Relaxed crystal structures

Dy5Os2O12 (C2/m), relaxed in r2SCAN:
{"group": "C2/m", "cell": {"a": 12.442, "b": 5.625, "c": 7.446, "beta": 107.72}, "sites": [["Dy", "2a", 0, 0, 0], ["Dy", "4i", 0.3016, 0, 0.1414], ["Dy", "4i", 0.3116, 0, 0.6714], ["Os", "4h", 0, 0.2203, 0.5], ["O", "4i", 0.0009, 0, 0.2961], ["O", "4i", 0.4989, 0, 0.3255], ["O", "8j", 0.1534, 0.2518, 0.0733], ["O", "8j", 0.1653, 0.2505, 0.5849]]}

K2CaOsO6 (Fm-3m), relaxed in r2SCAN:
{"group": "Fm-3m", "cell": {"a": 8.297}, "sites": [["K", "8c", 0.25, 0.25, 0.25], ["Ca", "4b", 0.5, 0.5, 0.5], ["Os", "4a", 0, 0, 0], ["O", "24e", 0.2226, 0, 0]]}

K2CaOsO6 (Fm-3m), relaxed in r2SCAN+U:
{"group": "Fm-3m", "cell": {"a": 8.298}, "sites": [["K", "8c", 0.25, 0.25, 0.25], ["Ca", "4b", 0.5, 0.5, 0.5], ["Os", "4a", 0, 0, 0], ["O", "24e", 0.2225, 0, 0]]}

K2CdOsO6 (Fm-3m), relaxed in r2SCAN:
{"group": "Fm-3m", "cell": {"a": 8.221}, "sites": [["K", "8c", 0.25, 0.25, 0.25], ["Cd", "4b", 0.5, 0.5, 0.5], ["Os", "4a", 0, 0, 0], ["O", "24e", 0.2245, 0, 0]]}

Rb2Os2O9 (C2/m), relaxed in r2SCAN:
{"group": "I2/m", "cell": {"a": 5.703, "b": 5.942, "c": 13.486, "beta": 92.65}, "sites": [["Rb", "4i", 0.7522, 0, 0.384], ["Os", "4i", 0.2022, 0, 0.1218], ["O", "2a", 0, 0, 0], ["O", "4i", 0.3893, 0, 0.2271], ["O", "4i", 0.9419, 0, 0.1847], ["O", "8j", 0.3034, 0.2557, 0.0775]]}

Rb2Os2O9 (P1), relaxed in r2SCAN:
{"group": "P1", "cell": {"a": 5.848, "b": 5.867, "c": 7.826, "alpha": 66.06, "beta": 68.93, "gamma": 87.58}, "sites": [["Rb", "1a", 0.3683, 0.616, 0.768], ["Rb", "1a", 0.6443, 0.3791, 0.2831], ["Os", "1a", 0.1127, 0.9007, 0.2456], ["Os", "1a", 0.8823, 0.1671, 0.8248], ["O", "1a", 0.0234, 0.1575, 1.0286], ["O", "1a", 0.2321, 0.6887, 0.4163], ["O", "1a", 0.7454, 0.1996, 0.6528], ["O", "1a", 0.8077, 0.8545, 0.4083], ["O", "1a", 0.1762, 0.1269, 0.6891], ["O", "1a", 0.2951, 0.1617, 0.2001], ["O", "1a", 0.7014, 0.8933, 1.0145], ["O", "1a", 0.1622, 0.7287, 0.1018], ["O", "1a", 0.8193, 0.4574, 0.8302]]}

Rb2Os2O9 (P-1), relaxed in r2SCAN:
{"group": "P-1", "cell": {"a": 5.882, "b": 7.827, "c": 10.953, "alpha": 95.47, "beta": 105.33, "gamma": 110.64}, "sites": [["Rb", "2i", 0.0452, 0.4522, 0.1932], ["Rb", "2i", 0.3948, 0.0766, 0.3233], ["Os", "2i", 0.1621, 0.2938, 0.5888], ["Os", "2i", 0.3047, 0.1891, 0.9213], ["O", "2i", 0.076, 0.9629, 0.8764], ["O", "2i", 0.1086, 0.2256, 0.7515], ["O", "2i", 0.1575, 0.7345, 0.4468], ["O", "2i", 0.1776, 0.3293, 0.4354], ["O", "2i", 0.2227, 0.365, 0.9817], ["O", "2i", 0.2787, 0.1179, 0.5851], ["O", "2i", 0.3851, 0.5106, 0.679], ["O", "2i", 0.447, 0.7661, 0.144], ["O", "2i", 0.4811, 0.1754, 0.0726]]}

K2Os2O9 (P-1), relaxed in r2SCAN:
{"group": "P-1", "cell": {"a": 5.678, "b": 7.57, "c": 10.714, "alpha": 96.08, "beta": 105.56, "gamma": 109.93}, "sites": [["K", "2i", 0.0571, 0.4598, 0.1961], ["K", "2i", 0.3959, 0.0762, 0.3234], ["Os", "2i", 0.1524, 0.2918, 0.5822], ["Os", "2i", 0.3007, 0.1878, 0.9221], ["O", "2i", 0.0657, 0.9554, 0.8769], ["O", "2i", 0.0918, 0.2229, 0.7473], ["O", "2i", 0.1731, 0.7238, 0.4518], ["O", "2i", 0.1595, 0.3165, 0.4226], ["O", "2i", 0.214, 0.3716, 0.9817], ["O", "2i", 0.2789, 0.1116, 0.5824], ["O", "2i", 0.387, 0.5144, 0.6733], ["O", "2i", 0.4477, 0.7721, 0.1471], ["O", "2i", 0.4874, 0.1799, 0.0781]]}

K2Os2O9 (P-1), relaxed in r2SCAN+U:
{"group": "P-1", "cell": {"a": 5.677, "b": 7.569, "c": 10.713, "alpha": 96.09, "beta": 105.58, "gamma": 109.95}, "sites": [["K", "2i", 0.0578, 0.4603, 0.1966], ["K", "2i", 0.3959, 0.0762, 0.3235], ["Os", "2i", 0.1522, 0.2917, 0.5823], ["Os", "2i", 0.301, 0.1877, 0.9224], ["O", "2i", 0.0661, 0.9556, 0.8769], ["O", "2i", 0.0918, 0.2232, 0.7474], ["O", "2i", 0.1732, 0.7242, 0.4518], ["O", "2i", 0.1588, 0.3158, 0.4226], ["O", "2i", 0.2138, 0.371, 0.9819], ["O", "2i", 0.2791, 0.1121, 0.5828], ["O", "2i", 0.3864, 0.5145, 0.673], ["O", "2i", 0.4479, 0.7719, 0.1468], ["O", "2i", 0.4877, 0.18, 0.0783]]}

K2Os2O9 (P21), relaxed in r2SCAN:
{"group": "P2_1", "cell": {"a": 5.635, "b": 12.849, "c": 5.666, "beta": 89.64}, "sites": [["K", "2a", 0.744, 0.885, 0.2705], ["K", "2a", 0.7285, 0.1421, 0.7661], ["Os", "2a", 0.2241, 0.1192, 0.2147], ["Os", "2a", 0.1892, 0.9069, 0.7632], ["O", "2a", 0.0934, 0.0008, 0.0321], ["O", "2a", 0.3364, 0.2088, 0.4165], ["O", "2a", 0.2362, 0.8341, 0.5065], ["O", "2a", 0.1599, 0.2025, 0.9833], ["O", "2a", 0.3173, 0.8248, -0.0325], ["O", "2a", 0.9821, 0.0864, 0.3931], ["O", "2a", 0.3717, 0.0092, 0.6799], ["O", "2a", 0.4952, 0.0566, 0.17], ["O", "2a", 0.8813, 0.9056, 0.7363]]}

K2Os2O9 (C2/c), relaxed in r2SCAN:
{"group": "C2/c", "cell": {"a": 17.638, "b": 8.033, "c": 7.518, "beta": 120.16}, "sites": [["K", "8f", 0.1395, 0.6703, 0.5097], ["Os", "8f", 0.1024, 0.2074, 0.5], ["O", "4e", 0, 0.1279, 0.25], ["O", "8f", 0.0284, 0.2617, 0.5795], ["O", "8f", 0.1163, 0.3473, 0.3408], ["O", "8f", 0.1413, 0.0065, 0.5259], ["O", "8f", 0.1933, 0.2833, 0.7268]]}
